Relaxed surfaces of Pd5Be4P (P4/mmm)

Miller indices refer to the conventional cell with roughly a = 4.0 Å, c = 16.0 Å. A slab's termination, or an adsorbate's site, needn't be the most stable one. Unless it was free, the lattice is the bulk crystal's, which may come from another functional.

A (001) slab (8 Be, 2 P and 10 Pd atoms), relaxed in RPBE:
20
Lattice="4.038 0 0 0 4.038 0 0 0 28.3719" pbc="T T F"
P 0 0 7.065
Pd 2.019 0 8.395
Pd 0 2.019 8.395
Be 2.019 2.019 9.779
Be 0 0 9.887
Pd 2.019 0 11.316
Pd 0 2.019 11.316
Be 0 0 12.744
Be 2.019 2.019 12.73
Pd 2.019 0 14.186
Pd 0 2.019 14.186
Be 0 0 15.628
Be 2.019 2.019 15.642
Pd 2.019 0 17.056
Pd 0 2.019 17.056
Be 0 0 18.485
Be 2.019 2.019 18.593
Pd 2.019 0 19.977
Pd 0 2.019 19.977
P 0 0 21.307

A (001) slab with H added as an adsorbate (16 Be, 1 H, 4 P and 20 Pd atoms), relaxed in RPBE with the first 30 atoms held:
41
Lattice="4.038 4.038 0 -4.038 4.038 0 0 0 28.3719" pbc="T T F"
P 0 0 5.815
P 0 4.038 5.815
Pd 0 2.019 7.145
Pd -2.019 4.038 7.145
Pd 2.019 4.038 7.145
Pd 0 6.057 7.145
Be -2.019 2.019 8.529
Be 2.019 2.019 8.529
Be 0 0 8.637
Be 0 4.038 8.637
Pd 0 2.019 10.066
Pd -2.019 4.038 10.066
Pd 2.019 4.038 10.066
Pd 0 6.057 10.066
Be 0 0 11.494
Be -2.019 2.019 11.48
Be 2.019 2.019 11.48
Be 0 4.038 11.494
Pd 0 2.019 12.936
Pd -2.019 4.038 12.936
Pd 2.019 4.038 12.936
Pd 0 6.057 12.936
Be 0 0 14.378
Be -2.019 2.019 14.392
Be 2.019 2.019 14.392
Be 0 4.038 14.378
Pd 0 2.019 15.806
Pd -2.019 4.038 15.806
Pd 2.019 4.038 15.806
Pd 0 6.057 15.806
Be 0 -0.001 17.143
Be 0 4.039 17.276
Be -2.018 6.056 17.315
Be 2.018 6.056 17.315
Pd 0 2.008 18.686
Pd -2.029 4.037 18.686
Pd 2.029 4.037 18.686
Pd 0 6.066 18.688
P 0 -0.001 19.997
P 0 4.035 20.024
H 0 0 21.431

A (001) slab with S added as an adsorbate (16 Be, 4 P, 20 Pd and 1 S atoms), relaxed in RPBE with the first 30 atoms held:
41
Lattice="4.038 4.038 0 -4.038 4.038 0 0 0 28.3719" pbc="T T F"
P 0 0 5.815
P 0 4.038 5.815
Pd 0 2.019 7.145
Pd -2.019 4.038 7.145
Pd 2.019 4.038 7.145
Pd 0 6.057 7.145
Be -2.019 2.019 8.529
Be 2.019 2.019 8.529
Be 0 0 8.637
Be 0 4.038 8.637
Pd 0 2.019 10.066
Pd -2.019 4.038 10.066
Pd 2.019 4.038 10.066
Pd 0 6.057 10.066
Be 0 0 11.494
Be -2.019 2.019 11.48
Be 2.019 2.019 11.48
Be 0 4.038 11.494
Pd 0 2.019 12.936
Pd -2.019 4.038 12.936
Pd 2.019 4.038 12.936
Pd 0 6.057 12.936
Be 0 0 14.378
Be -2.019 2.019 14.392
Be 2.019 2.019 14.392
Be 0 4.038 14.378
Pd 0 2.019 15.806
Pd -2.019 4.038 15.806
Pd 2.019 4.038 15.806
Pd 0 6.057 15.806
Be 0 0 17.121
Be -2.019 2.019 17.307
Be 2.019 2.019 17.307
Be 0 4.038 17.297
Pd 0 1.986 18.698
Pd -2.052 4.038 18.698
Pd 2.052 4.038 18.698
Pd 0 6.09 18.698
P 0 4.038 19.979
P 0 0 20.144
S 0 0.001 22.084

A (001) slab with S added as an adsorbate (16 Be, 4 P, 20 Pd and 1 S atoms), relaxed in RPBE with the first 30 atoms held:
41
Lattice="4.038 4.038 0 -4.038 4.038 0 0 0 28.3719" pbc="T T F"
P 0 0 5.815
P 0 4.038 5.815
Pd 0 2.019 7.145
Pd -2.019 4.038 7.145
Pd 2.019 4.038 7.145
Pd 0 6.057 7.145
Be -2.019 2.019 8.529
Be 2.019 2.019 8.529
Be 0 0 8.637
Be 0 4.038 8.637
Pd 0 2.019 10.066
Pd -2.019 4.038 10.066
Pd 2.019 4.038 10.066
Pd 0 6.057 10.066
Be 0 0 11.494
Be -2.019 2.019 11.48
Be 2.019 2.019 11.48
Be 0 4.038 11.494
Pd 0 2.019 12.936
Pd -2.019 4.038 12.936
Pd 2.019 4.038 12.936
Pd 0 6.057 12.936
Be 0 0 14.378
Be -2.019 2.019 14.392
Be 2.019 2.019 14.392
Be 0 4.038 14.378
Pd 0 2.019 15.806
Pd -2.019 4.038 15.806
Pd 2.019 4.038 15.806
Pd 0 6.057 15.806
Be 0.01 4.048 17.152
Be 2.044 2.044 17.262
Be 3.987 3.987 17.342
Be 2.005 6.043 17.302
Pd 0.002 2.042 18.634
Pd -1.996 4.04 18.634
Pd 1.983 4.033 18.672
Pd -0.005 6.021 18.672
P 0.025 0.025 19.979
P -0.796 3.242 20.561
S 0.659 4.697 20.698
